Relaxed point defects in Ge2TeSe (Pm)

Each is one defect in a periodic cell, named by the atoms that it adds and removes. Nearby atoms may have rearranged, and its site needn't be the most stable one. Unless it was free, the lattice is the bulk crystal's, which may come from another functional.

One Ge vacancy (Ge31Se16Te16), relaxed in r2SCAN+rVV10:
63
Lattice="-0.9071 0 11.7841 8.0981 -8.0892 5.9049 8.0981 8.0892 5.9049" pbc="T T T"
Te 3.69 0 3.038
Ge 3.774 0 5.905
Ge 8.044 0 5.907
Se 5.457 -2.016 6.096
Se 5.457 2.016 6.096
Ge 9.899 -6.002 8.613
Ge 9.899 6.002 8.613
Ge 5.549 -2.023 8.668
Ge 9.858 -1.997 8.677
Ge 5.549 2.023 8.668
Ge 9.858 1.997 8.677
Te 7.511 -4.045 8.929
Te 3.22 0 8.919
Te 7.511 4.045 8.929
Te 11.808 -3.995 9.005
Te 7.499 0 8.967
Te 11.814 0 8.956
Te 11.808 3.995 9.005
Ge 7.644 -4.064 11.776
Ge 11.851 -4.032 11.841
Ge 3.289 0 11.782
Ge 7.647 0 11.795
Ge 11.896 0 11.832
Ge 11.851 4.032 11.841
Ge 7.644 4.064 11.776
Se 9.282 -6.02 11.948
Se 9.282 6.02 11.948
Se 4.962 -1.973 11.982
Se 9.334 -1.999 11.973
Se 13.539 -2.028 12.015
Se 4.962 1.973 11.982
Se 9.334 1.999 11.973
Se 13.539 2.028 12.015
Ge 9.344 -6.076 14.496
Ge 9.344 6.076 14.496
Ge 5.093 -2.014 14.564
Ge 9.393 -2.025 14.558
Ge 13.675 -1.997 14.572
Ge 5.093 2.014 14.564
Ge 9.393 2.025 14.558
Ge 13.675 1.997 14.572
Te 7.073 -4.033 14.828
Te 15.592 0 14.769
Te 7.073 4.033 14.828
Te 11.295 -4.065 14.882
Te 7.038 0 14.854
Te 11.349 0 14.863
Te 11.295 4.065 14.882
Ge 11.243 -4.24 17.725
Ge 7.29 -4.007 17.687
Ge 11.644 0 17.718
Ge 15.486 0 17.712
Ge 7.29 4.007 17.687
Ge 11.243 4.24 17.725
Se 9.08 -5.833 17.843
Se 9.08 5.833 17.843
Se 8.876 -1.95 17.874
Se 13.301 -1.938 17.861
Se 8.876 1.95 17.874
Se 13.301 1.938 17.861
Ge 13.339 -1.943 20.403
Ge 13.339 1.943 20.403
Te 15.217 0 20.898

Cl in place of one Se atom (ClGe24Se11Te12, charge +1), relaxed in r2SCAN+rVV10:
48
Lattice="4.7294 -8.0892 -5.8856 4.7294 8.0892 -5.8856 3.3687 0 11.7906" pbc="T T T"
Te 8.887 -0.063 -8.687
Ge 8.965 0.052 -5.871
Ge 4.725 0.161 -5.867
Se 6.335 -1.963 -5.69
Se 6.492 2.007 -5.718
Se 6.42 6.006 -5.707
Ge 6.467 -1.981 -3.092
Ge 6.537 2.028 -3.132
Ge 6.486 6.064 -3.112
Ge 6.458 -6.067 -2.985
Te 4.194 -4.101 -2.867
Te 4.18 -0.04 -2.872
Te 8.487 4.004 -2.868
Te 8.418 -4.089 -2.82
Te 8.463 -0.052 -2.824
Te 4.2 3.987 -2.845
Ge 4.273 -3.975 -0.031
Ge 8.566 -3.9 -0.011
Ge 12.685 -0.135 0.012
Ge 4.328 0.026 -0.042
Ge 8.507 0.133 0.017
Ge 4.265 4.066 -0.014
Ge 8.565 4.086 -0.015
Se 6.033 -6.139 0.127
Se 5.983 -2.043 0.127
Se 6.071 1.949 0.133
Se 10.339 -2.018 0.18
Se 10.253 1.997 0.178
Se 5.947 5.975 0.17
Cl 1.551 1.797 0.347
Ge 6.05 -2.008 2.731
Ge 6.066 2 2.718
Ge 6.034 6.041 2.748
Ge 6.056 -6.061 2.763
Ge 10.326 -2.038 2.755
Ge 10.303 2.022 2.768
Te 8.017 -0.051 3.046
Te 7.963 -4.073 3.103
Te 3.709 -0.025 3.093
Te 8.014 3.985 3.054
Ge 3.724 0.2 5.884
Ge 8.088 4.091 5.9
Ge 7.798 -3.636 5.96
Se 5.605 -2.087 6.039
Se 5.483 2.045 6.087
Ge 5.602 -2.013 8.634
Ge 5.571 2.035 8.657
Te 3.283 -0.075 8.968

Cl in place of one Se atom (ClGe24Se11Te12, charge -1), relaxed in r2SCAN+rVV10:
48
Lattice="4.7294 -8.0892 -5.8856 4.7294 8.0892 -5.8856 3.3687 0 11.7906" pbc="T T T"
Te 8.789 -0.153 -8.536
Cl 6.68 -5.437 -6.261
Se 6.391 -1.908 -5.749
Ge 9.063 0.1 -5.704
Se 6.41 2.039 -5.696
Se 6.412 6.011 -5.573
Ge 4.876 -8.053 -5.369
Ge 6.133 -6.61 -3.516
Ge 6.454 -2.039 -3.184
Ge 6.465 2.041 -3.135
Te 8.484 -4.084 -3.019
Ge 6.585 6.002 -3.016
Te 4.238 -4.132 -2.86
Te 4.199 -0.005 -2.883
Te 4.181 4.007 -2.93
Te 8.45 -0.016 -2.8
Te 8.528 3.997 -2.793
Ge 8.523 -4.059 -0.205
Ge 4.223 -3.986 -0.037
Ge 8.538 0.087 0.042
Ge 4.367 4.202 0.04
Se 10.232 -2.129 0.075
Se 5.869 -1.992 0.138
Ge 4.198 0.103 0.055
Ge 8.551 4.092 0.082
Se 6.004 -6.086 0.208
Se 5.978 2.011 0.19
Se 10.26 1.978 0.232
Se 6.118 6.138 0.244
Ge 10.194 -2.181 2.612
Ge 5.95 -1.985 2.71
Ge 6.105 -6.128 2.767
Ge 10.264 2.028 2.8
Ge 6.037 2.077 2.778
Ge 6.073 6.041 2.829
Te 7.957 -4.009 2.944
Te 3.677 0.001 3.004
Te 7.984 -0.02 3.064
Te 8.052 4.031 3.065
Ge 8.144 -3.852 5.769
Ge 8.019 0.162 5.925
Se 5.518 1.987 5.931
Ge 8.027 4.141 5.987
Se 5.524 -2.05 6.132
Ge 3.747 0.028 6.065
Ge 5.567 2.008 8.518
Ge 5.621 -2.043 8.697
Te 3.403 -0.02 8.949

Cl in place of one Se atom (ClGe24Se11Te12, charge +1), relaxed in HSE06:
48
Lattice="4.7294 -8.0892 -5.8856 4.7294 8.0892 -5.8856 3.3687 0 11.7906" pbc="T T T"
Te 8.891 -0.059 -8.694
Ge 8.972 0.048 -5.873
Ge 4.72 0.164 -5.874
Se 6.312 -1.947 -5.677
Se 6.478 2.009 -5.709
Se 6.415 5.996 -5.698
Ge 6.473 -1.975 -3.09
Ge 6.548 2.027 -3.132
Ge 6.493 6.061 -3.109
Ge 6.471 -6.069 -2.978
Te 4.191 -4.097 -2.866
Te 4.174 -0.034 -2.881
Te 4.194 3.989 -2.85
Te 8.489 4 -2.878
Te 8.414 -4.086 -2.816
Te 8.465 -0.047 -2.835
Ge 4.276 -3.977 -0.031
Ge 8.57 -3.898 -0.001
Ge 12.688 -0.157 0.01
Ge 4.346 0.012 -0.041
Ge 8.505 0.126 0.017
Ge 4.283 4.083 -0.011
Ge 8.575 4.079 -0.017
Se 6.032 -6.143 0.127
Se 5.985 -2.059 0.127
Se 6.046 1.958 0.148
Se 10.33 -2.007 0.188
Se 10.243 1.991 0.185
Se 5.951 5.989 0.174
Cl 1.56 1.765 0.366
Ge 6.058 -2.009 2.718
Ge 6.071 1.999 2.722
Ge 6.038 6.03 2.745
Ge 6.068 -6.057 2.753
Ge 10.333 -2.032 2.761
Ge 10.312 2.02 2.77
Te 8.011 -0.046 3.035
Te 8.015 3.98 3.041
Te 7.95 -4.063 3.089
Te 3.709 -0.025 3.101
Ge 3.713 0.225 5.89
Ge 8.089 4.082 5.9
Ge 7.782 -3.626 5.963
Se 5.606 -2.088 6.044
Se 5.47 2.052 6.084
Ge 5.613 -2.018 8.635
Ge 5.568 2.043 8.638
Te 3.277 -0.083 8.962

Cl in place of one Se atom (ClGe24Se11Te12, charge -1), relaxed in HSE06:
48
Lattice="4.7294 -8.0892 -5.8856 4.7294 8.0892 -5.8856 3.3687 0 11.7906" pbc="T T T"
Te 8.785 -0.141 -8.565
Cl 6.655 -5.381 -6.263
Se 6.421 -1.9 -5.737
Ge 9.049 0.105 -5.697
Se 6.397 2.032 -5.696
Se 6.409 5.948 -5.599
Ge 4.85 8.023 -5.426
Ge 6.113 -6.658 -3.661
Ge 6.491 -2.028 -3.178
Ge 6.489 2.06 -3.133
Te 8.516 -4.073 -3.006
Ge 6.603 6.008 -3.05
Te 4.225 -0.01 -2.925
Te 4.179 4.013 -2.941
Te 4.227 -4.121 -2.848
Te 8.43 -0.005 -2.81
Te 8.529 4.008 -2.808
Ge 8.539 -4.05 -0.166
Ge 4.227 -3.98 0.01
Se 10.217 -2.119 0.08
Se 5.895 -2.008 0.149
Ge 4.233 0.07 0.089
Ge 8.521 0.123 0.076
Ge 8.536 4.109 0.12
Ge 4.358 4.209 0.077
Se 6 -6.083 0.231
Se 5.987 1.982 0.198
Se 10.234 2.004 0.243
Se 6.069 6.155 0.252
Ge 10.206 -2.177 2.596
Ge 5.971 -1.985 2.702
Ge 6.107 -6.12 2.766
Ge 10.277 2.037 2.8
Ge 6.066 2.061 2.78
Ge 6.018 6.032 2.832
Te 7.948 -3.999 2.947
Te 3.652 0.014 2.935
Te 8.003 -0.028 3.032
Te 8.025 4.04 3.036
Ge 8.146 -3.814 5.789
Ge 8.037 0.151 5.951
Se 5.519 1.984 5.952
Ge 8.019 4.091 6.001
Ge 3.738 0.035 6.123
Se 5.497 -2.053 6.163
Ge 5.597 2.004 8.521
Ge 5.656 -2.046 8.718
Te 3.396 -0.009 8.919

Cl in place of one Se atom (ClGe24Se11Te12, atomic moments summing to 0.4 μB), relaxed in HSE06:
48
Lattice="4.7294 -8.0892 -5.8856 4.7294 8.0892 -5.8856 3.3687 0 11.7906" pbc="T T T"
Te 8.951 -0.029 -8.752
Ge 8.988 -0.023 -5.894
Se 6.297 -1.936 -5.709
Se 6.456 2.005 -5.719
Se 6.41 5.968 -5.682
Ge 6.559 2.04 -3.154
Ge 6.494 -1.95 -3.114
Ge 6.529 6.081 -3.092
Ge 6.532 -6.017 -3.023
Te 4.207 -4.075 -2.885
Te 8.455 -4.042 -2.86
Te 4.178 -0.006 -2.88
Te 8.494 -0.033 -2.876
Te 4.205 4.017 -2.877
Te 8.512 4.008 -2.876
Ge 4.268 -3.968 -0.045
Ge 8.502 -3.954 -0.023
Ge 4.261 0.029 -0.01
Ge 8.566 0.044 -0.005
Ge 4.239 4.055 0.006
Ge 8.558 4.052 -0.003
Se 6.049 -6.157 0.122
Se 5.964 -2.042 0.098
Se 10.269 1.972 0.149
Se 10.344 -1.995 0.174
Se 5.97 1.985 0.176
Se 5.963 5.975 0.173
Cl 1.673 1.828 0.331
Ge 6.068 -1.98 2.682
Ge 6.081 2.034 2.74
Ge 10.345 2.028 2.726
Ge 6.1 -6.025 2.757
Ge 10.378 -1.979 2.772
Ge 6.09 6.063 2.757
Te 8.016 -0.021 3.021
Te 8.04 4.001 3.028
Te 7.971 -4.02 3.053
Te 3.728 0.008 3.085
Ge 7.766 -3.644 5.925
Ge 8.055 0.147 5.912
Ge 3.636 0.272 5.905
Ge 8.078 4.053 5.907
Ge 7.928 7.872 5.887
Se 5.589 -2.124 6.033
Se 5.442 2.069 6.098
Ge 5.62 -2.004 8.608
Ge 5.578 2.078 8.67
Te 3.302 -0.058 8.941

Br in place of one Se atom (BrGe48Se23Te24, charge +1), relaxed in r2SCAN+rVV10:
96
Lattice="3.3687 -8.0892 11.7906 -3.3687 -8.0892 -11.7906 9.4588 0 -11.7713" pbc="T T T"
Te 5.494 -8.097 -20.496
Ge 5.622 -8.103 -17.671
Se 7.296 -10.119 -17.516
Se 7.308 -6.071 -17.544
Ge 3.151 -10.117 -14.892
Ge 7.409 -10.101 -14.914
Ge 3.137 -6.066 -14.907
Ge 7.444 -6.069 -14.907
Te 0.77 -8.091 -14.606
Te 5.043 -8.081 -14.611
Ge 5.174 -12.16 -11.772
Ge 9.188 -11.826 -11.754
Ge 0.944 -8.125 -11.759
Ge 5.181 -8.041 -11.797
Ge 5.185 -4.032 -11.787
Ge 9.278 -0.242 -11.765
Ge 9.433 -8.007 -11.744
Ge 9.447 -4.099 -11.749
Se 6.82 -14.17 -11.591
Se 6.911 -10.161 -11.612
Se 2.602 -10.124 -11.611
Se 2.622 -6.089 -11.609
Se 6.826 -6.054 -11.62
Se 6.889 -1.988 -11.604
Ge 6.962 -14.164 -8.986
Ge -1.591 -10.124 -8.973
Ge 2.711 -10.118 -9
Ge 6.992 -10.114 -8.972
Ge 2.704 -6.075 -8.991
Ge 6.96 -6.067 -8.994
Ge 6.98 -2.034 -8.972
Te 4.594 -12.141 -8.719
Te 8.864 -12.144 -8.703
Te 0.313 -8.099 -8.697
Te 4.601 -8.096 -8.72
Te 8.865 -8.08 -8.707
Ge -1.57 -6.08 -8.732
Te 8.867 -4.057 -8.709
Te 4.592 -4.05 -8.72
Ge 0.445 -12.124 -5.869
Ge 4.716 -12.133 -5.87
Ge 8.988 -12.113 -5.877
Ge 0.469 -8.099 -5.851
Ge 4.726 -8.09 -5.879
Ge 8.997 -8.078 -5.858
Ge 8.997 -4.053 -5.861
Ge 0.467 -4.039 -5.858
Ge 4.725 -4.045 -5.878
Ge 4.713 -0.007 -5.867
Se 2.114 -14.162 -5.71
Se 6.379 -14.163 -5.715
Se 2.128 -10.123 -5.698
Se 6.396 -10.122 -5.717
Se 10.665 -10.112 -5.718
Se 2.129 -6.072 -5.701
Se 6.395 -6.073 -5.723
Se 10.671 -6.07 -5.683
Se 2.128 -2.021 -5.705
Se 6.394 -2.025 -5.709
Ge 2.231 -14.164 -3.117
Ge 2.243 -10.12 -3.095
Ge 6.517 -10.117 -3.111
Ge 10.783 -10.127 -3.115
Ge 2.248 -6.071 -3.1
Ge 6.519 -6.069 -3.116
Ge 10.784 -6.072 -3.074
Ge 2.246 -2.025 -3.101
Te -0.167 -12.111 -2.805
Te 4.14 -12.145 -2.817
Te 8.415 -12.141 -2.823
Te -0.142 -8.088 -2.83
Te 4.146 -8.095 -2.818
Te 8.414 -8.092 -2.823
Te -0.142 -4.054 -2.83
Te 4.148 -4.05 -2.82
Te 8.419 -4.053 -2.821
Ge 4.308 -12.139 0.022
Ge 4.277 -8.08 0.014
Ge 8.525 -8.073 0.021
Ge 4.287 -4.062 0.012
Se 5.951 -10.129 0.181
Se 1.573 -10.047 0.196
Se 1.706 -6.061 0.192
Se 5.956 -6.078 0.183
Se 1.617 -2.076 0.191
Br 1.572 -14.201 0.252
Ge 1.763 -10.103 2.819
Ge 6.067 -10.116 2.793
Ge 1.807 -6.065 2.804
Ge 6.068 -6.074 2.801
Te 3.668 -12.134 3.086
Te 3.683 -8.099 3.079
Te 7.955 -8.096 3.072
Te 3.691 -4.041 3.083
Ge 3.815 -8.097 5.915
Te 3.215 -8.115 8.972

Br in place of one Se atom (BrGe24Se11Te12, charge +1), relaxed in HSE06:
48
Lattice="4.7294 -8.0892 -5.8856 4.7294 8.0892 -5.8856 3.3687 0 11.7906" pbc="T T T"
Te 8.885 -0.056 -8.703
Ge 8.976 0.05 -5.884
Se 6.341 -1.964 -5.677
Se 6.466 1.998 -5.703
Se 6.384 5.99 -5.706
Ge 6.478 -1.978 -3.088
Ge 6.536 2.031 -3.127
Ge 6.482 6.068 -3.116
Ge 6.492 -6.04 -2.885
Te 4.191 -4.1 -2.871
Te 4.177 -0.038 -2.876
Te 8.475 4.004 -2.874
Te 8.431 -4.083 -2.792
Te 8.46 -0.043 -2.831
Te 4.183 3.991 -2.84
Ge 4.289 -3.987 -0.019
Ge 8.582 -3.914 0.007
Ge 12.637 -0.198 -0.019
Ge 4.331 0.016 -0.027
Ge 8.504 0.13 0.022
Ge 4.283 4.096 -0.02
Ge 8.552 4.1 -0.012
Se 6.026 -6.128 0.12
Se 6.002 -2.068 0.144
Se 6.037 1.954 0.149
Se 10.334 -2 0.185
Se 10.238 2.006 0.179
Se 5.969 6.01 0.16
Br 1.621 1.89 0.272
Ge 6.061 -2.017 2.73
Ge 6.072 1.997 2.726
Ge 6.043 6.05 2.735
Ge 6.061 -6.058 2.755
Ge 10.323 -2.023 2.769
Ge 10.3 2.022 2.759
Te 8.009 -0.051 3.041
Te 8.005 3.983 3.043
Te 7.949 -4.078 3.099
Te 3.708 -0.028 3.093
Ge 8.08 0.148 5.922
Ge 3.761 0.157 5.874
Ge 8.074 4.062 5.893
Ge 7.824 -3.658 5.956
Se 5.58 -2.077 6.057
Se 5.496 2.028 6.069
Ge 5.603 -2.018 8.644
Ge 5.571 2.037 8.633
Te 3.259 -0.083 8.954

Br in place of one Se atom (BrGe24Se11Te12, atomic moments summing to 0.4 μB), relaxed in HSE06:
48
Lattice="4.7294 -8.0892 -5.8856 4.7294 8.0892 -5.8856 3.3687 0 11.7906" pbc="T T T"
Te 8.931 -0.035 -8.745
Ge 8.967 -0.015 -5.889
Se 6.324 -1.97 -5.699
Se 6.444 1.997 -5.714
Se 6.377 5.978 -5.663
Ge 6.542 2.036 -3.157
Ge 6.499 -1.967 -3.1
Ge 6.511 6.085 -3.076
Ge 6.548 -6.017 -2.857
Te 4.207 -4.092 -2.871
Te 4.187 -0.022 -2.857
Te 8.482 -0.034 -2.862
Te 8.494 4.01 -2.858
Te 8.463 -4.056 -2.825
Te 4.197 4.017 -2.846
Ge 4.292 -4.008 -0.025
Ge 8.517 -3.966 0.005
Ge 12.638 -0.216 0.013
Ge 4.283 0.018 0.012
Ge 8.535 0.056 0.001
Ge 4.235 4.077 0.019
Ge 8.537 4.066 0.007
Se 6.039 -6.164 0.129
Se 5.994 -2.078 0.118
Se 10.244 1.978 0.147
Se 10.323 -2.025 0.193
Br 1.676 1.875 0.243
Se 5.981 1.97 0.194
Se 5.955 5.992 0.192
Ge 6.072 -2.004 2.699
Ge 10.33 2.023 2.733
Ge 6.089 -6.034 2.793
Ge 10.361 -1.985 2.802
Ge 6.076 2.023 2.754
Ge 6.083 6.076 2.782
Te 8.016 -0.035 3.041
Te 7.972 -4.044 3.077
Te 3.73 -0.009 3.101
Te 8.026 4.006 3.053
Ge 7.793 -3.678 5.935
Ge 8.058 0.133 5.921
Ge 3.684 0.216 5.91
Ge 8.041 4.074 5.92
Se 5.573 -2.119 6.057
Se 5.468 2.033 6.104
Ge 5.618 -2.017 8.627
Ge 5.588 2.065 8.678
Te 3.292 -0.059 8.946

In in place of one Ge atom (Ge23InSe12Te12, charge -1), relaxed in r2SCAN+rVV10:
48
Lattice="4.7294 -8.0892 -5.8856 4.7294 8.0892 -5.8856 3.3687 0 11.7906" pbc="T T T"
Te 8.907 -0.047 -8.677
Ge 4.785 -3.972 -5.884
Ge 8.978 0.025 -5.872
Ge 4.753 4.062 -5.852
Se 6.444 -2.031 -5.703
Se 6.424 1.94 -5.681
Se 6.533 5.86 -5.742
Ge 6.536 -6.035 -3.213
Ge 6.554 6.019 -3.178
Ge 6.486 -2.003 -3.118
Ge 6.499 2.013 -3.101
Te 4.194 -0.033 -2.863
Te 4.184 4.006 -2.863
Te 4.191 -4.089 -2.849
Te 8.488 -4.052 -2.828
Te 8.46 -0.022 -2.774
Te 8.486 3.982 -2.819
Ge 4.175 -3.921 0.019
In 12.605 0.062 0.016
Ge 4.191 4.077 0.025
Ge 8.474 -3.98 0.054
Ge 4.209 0.132 0.053
Ge 8.428 0.093 0.068
Se 1.845 2.142 0.13
Ge 8.461 4.158 0.065
Se 5.958 -6.146 0.156
Se 10.175 -2.082 0.215
Se 5.938 -2.048 0.181
Se 5.975 1.983 0.2
Se 10.148 2.005 0.241
Se 5.99 6.017 0.162
Ge 6.031 -6.107 2.687
Ge 6.065 6.07 2.703
Ge 6.013 -2.026 2.757
Ge 10.284 -2.031 2.777
Ge 6.045 2.038 2.786
Ge 10.292 2.024 2.806
Te 3.752 -0.05 2.957
Te 8.026 4.016 3.041
Te 8 -4.099 3.058
Te 7.999 -0.044 3.076
Ge 3.749 0.081 5.918
Ge 8.038 0.058 5.952
Se 5.488 -2.065 6.07
Se 5.498 1.982 6.056
Ge 5.585 -2.013 8.643
Ge 5.594 2.027 8.623
Te 3.311 -0.051 8.779

In in place of one Ge atom (Ge23InSe12Te12, charge +1), relaxed in r2SCAN+rVV10:
48
Lattice="4.7294 -8.0892 -5.8856 4.7294 8.0892 -5.8856 3.3687 0 11.7906" pbc="T T T"
Te 8.931 0.023 -8.705
Ge 8.911 0.092 -5.83
Se 6.478 -2.141 -5.746
Se 6.402 2.006 -5.709
Se 6.405 6.027 -5.731
Ge 6.466 -2.041 -3.194
Ge 6.471 6.039 -3.159
In 6.455 -6.129 -3.118
Ge 6.467 2.029 -3.137
Te 4.179 -4.097 -2.829
Te 8.447 -4.068 -2.79
Te 4.192 -0.081 -2.829
Te 8.423 -0.054 -2.813
Te 4.203 4.021 -2.823
Te 8.434 4.02 -2.838
Ge 4.243 -3.953 0.021
Ge 8.551 -3.961 0.009
Ge 4.278 0.047 0.027
Ge 8.464 0.165 0.026
Ge 4.178 4.198 0.014
Ge 8.46 4.173 0.039
Se 1.674 1.976 0.06
Se 5.921 -6.095 0.157
Se 6.01 -2.091 0.195
Se 10.265 -2.072 0.17
Se 6.004 1.919 0.166
Se 10.196 2.033 0.187
Se 5.936 6.064 0.222
Ge 5.991 -6.044 2.725
Ge 10.278 -2.073 2.711
Ge 6.006 1.972 2.719
Ge 6.097 -2.068 2.754
Ge 10.282 2.047 2.754
Ge 6.046 6.084 2.796
Te 8.046 -4.11 3.045
Te 3.743 -0.109 3.067
Te 8.017 -0.03 3.063
Te 7.975 3.989 3.063
Ge 8.051 -8.034 5.852
Ge 8.1 -4.024 5.88
Ge 3.848 0.069 5.907
Ge 8.036 0.136 5.912
Ge 8.024 4.152 5.909
Se 5.467 -2.029 6.105
Se 5.61 1.939 6.056
Ge 5.62 1.985 8.632
Ge 5.525 -1.987 8.679
Te 3.294 -0.009 8.904

In in place of one Ge atom (Ge23InSe12Te12, atomic moments summing to 0.7 μB), relaxed in r2SCAN+rVV10:
48
Lattice="4.7294 -8.0892 -5.8856 4.7294 8.0892 -5.8856 3.3687 0 11.7906" pbc="T T T"
Te 8.892 -0.06 -8.747
Ge 4.745 -3.943 -5.871
Ge 9.018 0.062 -5.883
Ge 4.749 4.055 -5.862
Se 6.426 -2.023 -5.701
Se 6.424 1.958 -5.701
Se 6.511 5.884 -5.732
Ge 6.529 -6.028 -3.163
Ge 6.527 6.007 -3.16
Ge 6.469 -2.012 -3.128
Ge 6.498 2.015 -3.118
Te 4.166 -0.044 -2.853
Te 4.164 -4.088 -2.842
Te 8.472 -4.059 -2.838
Te 8.448 -0.046 -2.82
Te 4.18 3.987 -2.849
Te 8.466 3.982 -2.817
Ge 8.517 -3.982 0.022
Ge 4.19 -3.91 0.012
Ge 4.222 0.099 0.035
Ge 8.465 0.077 0.044
In 12.722 0.077 0.02
Ge 4.219 4.08 0.022
Ge 8.48 4.141 0.061
Se 5.983 -6.119 0.163
Se 5.935 -2.03 0.202
Se 10.229 -2.043 0.217
Se 5.965 1.978 0.188
Se 10.192 1.977 0.221
Se 1.804 2.152 0.173
Se 6.01 6.038 0.162
Ge 6.022 -6.094 2.704
Ge 6.069 6.065 2.714
Ge 10.286 -2.052 2.784
Ge 6.018 -2.033 2.775
Ge 6.03 2.017 2.77
Ge 10.28 2.016 2.787
Te 3.729 -0.047 3.007
Te 8.005 3.993 3.05
Te 7.979 -4.105 3.058
Te 7.988 -0.047 3.062
Ge 3.763 0.068 5.891
Ge 8.04 0.073 5.925
Se 5.481 -2.06 6.085
Se 5.509 1.989 6.05
Ge 5.582 2.017 8.624
Ge 5.57 -2.019 8.658
Te 3.279 -0.041 8.85

In in place of one Ge atom (Ge23InSe12Te12, charge +1), relaxed in HSE06:
48
Lattice="4.7294 -8.0892 -5.8856 4.7294 8.0892 -5.8856 3.3687 0 11.7906" pbc="T T T"
Te 8.886 -0.091 -8.823
Ge 4.752 4.06 -5.865
Ge 8.906 0.293 -5.783
Se 6.459 -5.917 -5.678
Se 6.38 -2.041 -5.687
Se 6.504 1.925 -5.74
Se 6.433 5.953 -5.712
Ge 6.51 -6.004 -3.103
Ge 6.476 -2.035 -3.129
Ge 6.527 1.995 -3.143
Ge 6.489 6.037 -3.127
Te 4.111 -4.081 -2.857
Te 8.458 -4.083 -2.871
Te 4.151 -0.062 -2.859
Te 8.477 -0.104 -2.916
Te 4.21 3.943 -2.848
Te 8.408 4.011 -2.8
Ge 8.537 -4.046 0.012
Ge 4.177 -3.874 0.023
Ge 8.612 -0.004 0.027
Ge 4.233 0.059 0.007
Ge 4.36 4.048 0.029
Se 10.337 1.814 0.148
Ge 8.321 4.332 0.076
Se 6.153 5.951 0.138
Se 10.283 -2.114 0.215
Se 5.912 -2.005 0.209
Se 5.98 1.947 0.179
Se 5.895 -5.998 0.258
Ge 10.314 1.981 2.698
Ge 6.107 6.012 2.726
Ge 5.998 -6.006 2.822
Ge 10.333 -2.093 2.782
Ge 6.016 -2.03 2.773
Ge 6.037 1.986 2.757
Te 7.969 -4.083 3.022
Te 7.989 -0.08 3.007
Te 3.695 -0.04 3.054
Te 8.021 3.942 3.066
Ge 8.047 -3.939 5.925
Ge 8.097 0.039 5.899
Ge 3.771 0.087 5.865
In 8.05 -7.934 5.956
Se 5.398 -1.968 6.119
Se 5.506 2 6.054
Ge 5.597 2.012 8.643
Ge 5.534 -1.992 8.7
Te 3.208 -0.014 8.971

In in place of one Ge atom (Ge23InSe12Te12, atomic moments summing to 0.7 μB), relaxed in HSE06:
48
Lattice="4.7294 -8.0892 -5.8856 4.7294 8.0892 -5.8856 3.3687 0 11.7906" pbc="T T T"
Te 8.887 -0.064 -8.731
Ge 4.745 -3.942 -5.869
Ge 9.024 0.061 -5.87
Ge 4.754 4.046 -5.856
Se 6.418 -2.019 -5.69
Se 6.421 1.955 -5.7
Se 6.521 5.87 -5.713
Ge 6.521 -6.028 -3.157
Ge 6.526 6.015 -3.152
Ge 6.476 -2.014 -3.128
Ge 6.494 2.017 -3.124
Te 8.462 -4.068 -2.858
Te 4.164 -0.048 -2.861
Te 4.16 -4.088 -2.844
Te 8.445 -0.04 -2.84
Te 4.178 4.001 -2.849
Te 8.455 3.991 -2.836
Ge 8.512 -3.993 0.022
Ge 4.197 -3.921 0.005
Ge 4.232 0.095 0.038
Ge 8.472 0.074 0.04
In 12.743 0.076 0.03
Ge 4.232 4.085 0.018
Ge 8.483 4.149 0.056
Se 5.978 -6.12 0.174
Se 5.921 -2.031 0.206
Se 10.215 -2.049 0.221
Se 5.957 1.985 0.197
Se 10.18 1.983 0.228
Se 1.805 2.166 0.186
Se 6.001 6.039 0.164
Ge 6.026 -6.085 2.705
Ge 6.069 6.056 2.71
Ge 6.028 -2.026 2.775
Ge 10.292 -2.048 2.783
Ge 6.036 2.011 2.77
Ge 10.299 2.016 2.787
Te 7.974 -4.106 3.049
Te 3.72 -0.044 2.997
Te 8.003 3.979 3.04
Te 7.988 -0.038 3.055
Ge 3.76 0.066 5.872
Ge 8.049 0.07 5.924
Se 5.477 -2.049 6.099
Se 5.499 1.983 6.061
Ge 5.597 2.03 8.631
Ge 5.579 -2.034 8.666
Te 3.272 -0.04 8.821

In in place of one Ge atom (Ge23InSe12Te12, charge -1), relaxed in HSE06:
48
Lattice="4.7294 -8.0892 -5.8856 4.7294 8.0892 -5.8856 3.3687 0 11.7906" pbc="T T T"
Te 8.91 -0.04 -8.648
Ge 4.794 -3.966 -5.871
Ge 8.986 0.02 -5.859
Ge 4.766 4.05 -5.845
Se 6.439 -2.017 -5.692
Se 6.42 1.934 -5.676
Se 6.548 5.84 -5.731
Ge 6.53 -6.024 -3.209
Ge 6.558 6.017 -3.181
Ge 6.493 -2.014 -3.121
Ge 6.502 2.017 -3.106
Te 4.192 -0.038 -2.88
Te 4.174 4.008 -2.87
Te 4.183 -4.09 -2.849
Te 8.487 -4.061 -2.848
Te 8.45 -0.021 -2.787
Te 8.486 3.984 -2.829
Ge 4.181 -3.93 0.015
In 12.607 0.063 0.017
Ge 4.197 4.084 0.017
Ge 8.465 -3.991 0.055
Ge 4.219 0.128 0.058
Ge 8.434 0.089 0.068
Se 1.848 2.163 0.147
Ge 8.462 4.169 0.067
Se 5.953 -6.152 0.156
Se 10.158 -2.093 0.226
Se 5.923 -2.047 0.187
Se 5.964 1.993 0.209
Se 10.131 2.017 0.25
Se 5.982 6.017 0.164
Ge 6.039 -6.114 2.678
Ge 6.07 6.068 2.697
Ge 6.026 -2.015 2.754
Ge 10.29 -2.022 2.783
Ge 6.057 2.029 2.783
Ge 10.304 2.022 2.807
Te 3.742 -0.042 2.943
Te 8.015 4.005 3.035
Te 7.993 -4.102 3.054
Te 7.998 -0.036 3.07
Ge 3.746 0.085 5.916
Ge 8.043 0.058 5.947
Se 5.481 -2.054 6.081
Se 5.491 1.986 6.066
Ge 5.595 -2.027 8.645
Ge 5.604 2.03 8.626
Te 3.313 -0.057 8.735
